Relaxed structures: P63/mmc AuSn(0001) on Fm-3m SrO(100)

5 cells of AuSn(0001) on 6 of SrO(100), with [1-100] along [011]; the film is strained by +0.8% and −3.0% in the plane and +1.5% along its normal. The learned potential PET-MAD placed the film on the substrate, for up to three pairs of terminations. DFT then relaxed up to 6 Å on each side of the interface, with the rest of the substrate held and the rest of the film rigid, and the same atoms of each slab alone.

The interface (25 Au, 42 O, 25 Sn and 42 Sr atoms), relaxed in r2SCAN+rVV10:
134
Lattice="-7.2816 0 0 -3.6408 -10.9224 0 0 0 44.8" pbc="T T F"
O -9.103 -9.106 7.126
O -5.462 -9.106 7.126
Sr -7.282 -7.282 7.056
Sr -3.641 -7.282 7.056
O -5.462 -5.466 7.126
O -1.822 -5.466 7.126
Sr -7.282 -3.641 7.056
Sr -3.641 -3.641 7.056
O -5.462 -1.825 7.126
O -1.821 -1.825 7.126
Sr -3.641 0 7.056
Sr 0 0 7.056
O -7.283 -10.921 9.607
O -3.642 -10.921 9.607
Sr -9.102 -9.1 9.606
Sr -5.461 -9.1 9.606
O -7.283 -7.28 9.607
O -3.642 -7.28 9.607
Sr -5.461 -5.46 9.606
Sr -1.82 -5.46 9.606
O -7.283 -3.639 9.607
O -3.642 -3.639 9.607
Sr -5.461 -1.819 9.606
Sr -1.82 -1.819 9.606
O -9.102 -9.102 12.187
O -5.461 -9.102 12.187
Sr -7.282 -7.282 12.187
Sr -3.641 -7.282 12.187
O -5.461 -5.461 12.187
O -1.82 -5.461 12.187
Sr -7.282 -3.641 12.187
Sr -3.641 -3.641 12.187
O -5.461 -1.82 12.187
O -1.82 -1.82 12.187
Sr -3.641 0 12.187
Sr 0 0 12.187
Sr -9.102 -9.102 14.761
Sr -5.461 -9.102 14.761
O -7.282 -7.282 14.761
O -3.641 -7.282 14.761
Sr -5.461 -5.461 14.761
Sr -1.82 -5.461 14.761
O -7.282 -3.641 14.761
O -3.641 -3.641 14.761
Sr -5.461 -1.82 14.761
Sr -1.82 -1.82 14.761
O -3.641 0 14.761
O 0 0 14.761
O -9.102 -9.102 17.336
O -5.461 -9.102 17.336
Sr -7.282 -7.282 17.336
Sr -3.641 -7.282 17.336
O -5.461 -5.461 17.336
O -1.82 -5.461 17.336
Sr -7.282 -3.641 17.336
Sr -3.641 -3.641 17.336
O -5.461 -1.82 17.336
O -1.82 -1.82 17.336
Sr -3.641 0 17.336
Sr 0 0 17.336
O -7.263 -10.918 19.946
Sr -9.088 -9.096 19.906
Sr -5.459 -9.098 19.92
O -7.262 -7.275 19.947
O -3.648 -7.272 19.938
Sr -9.091 -5.46 19.882
Sr -5.461 -5.475 19.903
O -7.277 -3.633 19.92
O -3.637 -3.64 19.92
Sr -5.45 -1.812 19.882
Sr -1.82 -1.798 19.901
O -0.006 0 19.937
O -9.088 -9.091 22.347
O -9.091 -5.449 22.313
O -5.45 -1.816 22.313
O -5.443 -9.102 22.39
O -5.479 -5.474 22.436
Sr -7.27 -3.632 22.438
Sr -3.634 -3.638 22.442
O -1.835 -1.784 22.422
Sr -3.543 -7.24 22.496
Sr -7.183 -0.022 22.496
Sr -7.348 -7.253 22.56
Sr -3.709 -0.007 22.556
Au -5.25 -9.073 24.563
Au -1.799 -2.167 24.704
Au -5.428 -5.053 24.75
Sn -7.827 -4.184 26.064
Sn -4.14 -3.041 26.078
Sn -7.453 -9.077 26.169
Sn -4.256 -7.132 26.219
Sn -0.613 -0.131 26.222
Au -8.846 -6.729 26.472
Au -5.194 -0.508 26.455
Au -10.126 -9.093 27.787
Au -6.5 -2.618 27.848
Au -6.387 -7 27.88
Au -2.817 -4.585 27.871
Au -2.748 -0.205 27.877
Sn -5.212 -9.039 29.339
Sn -5.271 -4.683 29.253
Sn -1.633 -2.446 29.259
Sn -8.905 -6.843 29.365
Sn -5.265 -0.298 29.365
Au -10.076 -9.005 30.734
Au -6.435 -6.82 30.734
Au -2.794 -4.636 30.734
Au -6.435 -2.451 30.734
Au -2.794 -0.267 30.734
Sn -7.605 -9.005 32.151
Sn -3.964 -6.82 32.151
Sn -7.605 -4.636 32.151
Sn -3.964 -2.451 32.151
Sn -0.323 -0.267 32.151
Au -10.077 -9.003 33.571
Au -6.437 -6.818 33.571
Au -2.796 -4.634 33.571
Au -6.437 -2.449 33.571
Au -2.796 -0.265 33.571
Sn -5.258 -9 35.016
Sn -8.899 -6.816 35.016
Sn -5.259 -4.631 35.016
Sn -1.618 -2.447 35.016
Sn -5.258 -0.262 35.016
Au -10.055 -8.997 36.481
Au -6.414 -6.812 36.481
Au -2.774 -4.628 36.481
Au -6.414 -2.443 36.481
Au -2.774 -0.259 36.481
Sn -7.585 -8.998 37.735
Sn -3.944 -6.813 37.735
Sn -7.585 -4.629 37.735
Sn -3.944 -2.444 37.735
Sn -0.304 -0.26 37.735

The strained slab of P63/mmc AuSn(0001) alone (25 Au and 25 Sn atoms), relaxed in r2SCAN+rVV10:
50
Lattice="-7.2816 0 0 -3.6408 -10.9224 0 0 0 26.88" pbc="T T F"
Au -4.899 -9.045 6.982
Au -1.692 -2.26 7.108
Au -5.325 -4.908 7.17
Sn -7.285 -9.08 8.283
Sn -7.713 -4.318 8.288
Sn -4.021 -2.883 8.339
Sn -4.089 -6.941 8.444
Sn -0.448 -0.257 8.436
Au -8.711 -6.801 8.814
Au -5.077 -0.431 8.826
Au -10.066 -9.069 10.011
Au -6.239 -7.033 10.097
Au -2.778 -4.574 10.074
Au -6.474 -2.644 10.055
Au -2.593 -0.169 10.092
Sn -5.21 -4.683 11.475
Sn -1.582 -2.449 11.482
Sn -5.118 -9.043 11.584
Sn -8.82 -6.838 11.632
Sn -5.189 -0.29 11.641
Au -10.001 -9.013 12.956
Au -6.361 -6.829 12.956
Au -2.72 -4.644 12.956
Au -6.361 -2.46 12.956
Au -2.72 -0.275 12.956
Sn -7.53 -9.013 14.373
Sn -3.89 -6.829 14.373
Sn -7.53 -4.644 14.373
Sn -3.89 -2.459 14.373
Sn -0.249 -0.275 14.373
Au -10.003 -9.011 15.793
Au -6.362 -6.827 15.793
Au -2.722 -4.642 15.793
Au -6.362 -2.458 15.793
Au -2.722 -0.273 15.793
Sn -5.184 -9.009 17.238
Sn -8.825 -6.824 17.238
Sn -5.184 -4.64 17.238
Sn -1.544 -2.455 17.238
Sn -5.184 -0.271 17.238
Au -9.981 -9.005 18.703
Au -6.34 -6.821 18.703
Au -2.699 -4.636 18.703
Au -6.34 -2.452 18.703
Au -2.699 -0.267 18.703
Sn -7.511 -9.006 19.957
Sn -3.87 -6.822 19.957
Sn -7.511 -4.637 19.957
Sn -3.87 -2.453 19.957
Sn -0.229 -0.268 19.957

The interface (25 Au, 42 O, 25 Sn and 42 Sr atoms), relaxed in r2SCAN+rVV10:
134
Lattice="-7.2816 0 0 -3.6408 -10.9224 0 0 0 44.8" pbc="T T F"
Sr -7.282 -7.282 7.079
Sr -3.641 -7.282 7.079
Sr -7.282 -3.641 7.079
Sr -3.641 -3.641 7.079
Sr -3.641 0 7.079
Sr 0 0 7.079
O -9.103 -9.106 7.15
O -5.462 -9.106 7.15
O -5.462 -5.466 7.15
O -1.822 -5.466 7.15
O -5.462 -1.825 7.15
O -1.821 -1.825 7.15
O -7.283 -10.921 9.631
O -3.642 -10.921 9.631
Sr -9.102 -9.1 9.629
Sr -5.461 -9.1 9.629
O -7.283 -7.28 9.631
O -3.642 -7.28 9.631
Sr -5.461 -5.46 9.629
Sr -1.82 -5.46 9.629
O -7.283 -3.639 9.631
O -3.642 -3.639 9.631
Sr -5.461 -1.819 9.629
Sr -1.82 -1.819 9.629
O -9.102 -9.102 12.211
O -5.461 -9.102 12.211
Sr -7.282 -7.282 12.211
Sr -3.641 -7.282 12.211
O -5.461 -5.461 12.211
O -1.82 -5.461 12.211
Sr -7.282 -3.641 12.211
Sr -3.641 -3.641 12.211
O -5.461 -1.82 12.211
O -1.82 -1.82 12.211
Sr -3.641 0 12.211
Sr 0 0 12.211
Sr -9.102 -9.102 14.785
Sr -5.461 -9.102 14.785
O -7.282 -7.282 14.785
O -3.641 -7.282 14.785
Sr -5.461 -5.461 14.785
Sr -1.82 -5.461 14.785
O -7.282 -3.641 14.785
O -3.641 -3.641 14.785
Sr -5.461 -1.82 14.785
Sr -1.82 -1.82 14.785
O -3.641 0 14.785
O 0 0 14.785
O -9.102 -9.102 17.36
O -5.461 -9.102 17.36
Sr -7.282 -7.282 17.36
Sr -3.641 -7.282 17.36
O -5.461 -5.461 17.36
O -1.82 -5.461 17.36
Sr -7.282 -3.641 17.36
Sr -3.641 -3.641 17.36
O -5.461 -1.82 17.36
O -1.82 -1.82 17.36
Sr -3.641 0 17.36
Sr 0 0 17.36
Sr -9.104 -9.107 19.899
Sr -5.463 -9.096 19.9
O -3.665 -7.258 19.939
O -7.265 -7.249 19.939
Sr -5.452 -5.47 19.938
Sr -1.835 -5.466 19.915
Sr -5.452 -1.812 19.938
Sr -1.835 -1.817 19.915
O -7.266 -0.033 19.938
O -3.665 -0.024 19.939
O -7.226 -3.641 19.991
O -3.703 -3.641 20
O -9.119 -9.159 22.291
O -5.481 -9.045 22.295
O -1.832 -5.471 22.303
O -1.834 -1.813 22.304
Sr -3.7 -10.887 22.498
Sr -7.344 -7.317 22.501
Sr -7.374 -3.641 22.526
Sr -7.224 -10.835 22.553
Sr -3.583 -7.37 22.557
Sr -3.514 -3.641 22.627
O -5.47 -5.482 22.872
O -5.474 -1.797 22.872
Sn -5.373 -5.679 25.035
Sn -5.377 -1.601 25.036
Sn -5.276 -10.102 25.354
Sn -8.928 -8.118 25.357
Sn -1.563 -3.66 25.454
Au -7.807 -10.384 26.289
Au -4.184 -7.827 26.296
Au -4.154 -3.64 26.295
Au -7.692 -5.916 26.411
Au -7.703 -1.396 26.412
Sn -10.226 -10.11 27.865
Sn -6.593 -8.08 27.883
Sn -2.873 -5.798 27.872
Sn -2.878 -1.468 27.88
Sn -6.6 -3.633 27.955
Au -7.745 -10.193 29.242
Au -4.096 -7.96 29.239
Au -4.083 -3.613 29.216
Au -7.733 -5.806 29.299
Au -7.728 -1.411 29.296
Sn -5.269 -10.158 30.687
Sn -8.91 -7.974 30.687
Sn -5.269 -5.789 30.687
Sn -1.628 -3.605 30.687
Sn -5.269 -1.42 30.687
Au -7.74 -10.158 32.105
Au -4.099 -7.974 32.105
Au -7.74 -5.789 32.105
Au -4.099 -3.605 32.105
Au -7.74 -1.42 32.105
Sn -10.206 -10.154 33.542
Sn -6.565 -7.97 33.542
Sn -2.924 -5.785 33.542
Sn -6.565 -3.601 33.542
Sn -2.924 -1.417 33.542
Au -7.728 -10.153 34.925
Au -4.088 -7.968 34.925
Au -7.728 -5.784 34.925
Au -4.088 -3.599 34.925
Au -7.728 -1.415 34.925
Sn -5.279 -10.158 36.565
Sn -8.92 -7.973 36.565
Sn -5.279 -5.789 36.565
Sn -1.638 -3.604 36.565
Sn -5.279 -1.42 36.565
Au -7.756 -10.159 37.769
Au -4.115 -7.975 37.769
Au -7.756 -5.79 37.769
Au -4.115 -3.606 37.769
Au -0.474 -1.421 37.769

The strained slab of P63/mmc AuSn(0001) alone (25 Au and 25 Sn atoms), relaxed in r2SCAN+rVV10:
50
Lattice="-7.2816 0 0 -3.6408 -10.9224 0 0 0 25.92" pbc="T T F"
Sn -5.236 -10.193 6.609
Sn -8.876 -8.008 6.609
Sn -5.236 -5.824 6.609
Sn -1.595 -3.639 6.609
Sn -5.236 -1.455 6.609
Au -7.734 -10.197 7.911
Au -4.093 -8.013 7.911
Au -7.734 -5.828 7.911
Au -4.093 -3.644 7.911
Au -7.734 -1.459 7.911
Sn -10.212 -10.201 9.325
Sn -6.571 -8.017 9.325
Sn -2.93 -5.832 9.325
Sn -6.571 -3.648 9.325
Sn -2.93 -1.463 9.325
Au -7.745 -10.191 10.801
Au -4.104 -8.007 10.801
Au -7.745 -5.822 10.801
Au -4.104 -3.637 10.801
Au -7.745 -1.453 10.801
Sn -5.28 -10.191 12.21
Sn -8.921 -8.007 12.21
Sn -5.281 -5.822 12.21
Sn -1.64 -3.638 12.21
Sn -5.28 -1.454 12.21
Au -7.752 -10.191 13.628
Au -4.111 -8.007 13.628
Au -7.752 -5.822 13.628
Au -4.111 -3.638 13.628
Au -7.752 -1.453 13.628
Sn -10.217 -10.188 15.065
Sn -6.576 -8.003 15.065
Sn -2.936 -5.819 15.065
Sn -6.576 -3.634 15.065
Sn -2.936 -1.45 15.065
Au -7.74 -10.186 16.448
Au -4.099 -8.001 16.448
Au -7.74 -5.817 16.448
Au -4.099 -3.632 16.448
Au -7.74 -1.448 16.448
Sn -5.29 -10.191 18.087
Sn -8.931 -8.007 18.087
Sn -5.29 -5.822 18.087
Sn -1.649 -3.638 18.087
Sn -5.29 -1.453 18.087
Au -7.767 -10.193 19.292
Au -4.127 -8.008 19.292
Au -7.767 -5.824 19.292
Au -4.127 -3.639 19.292
Au -0.486 -1.455 19.292
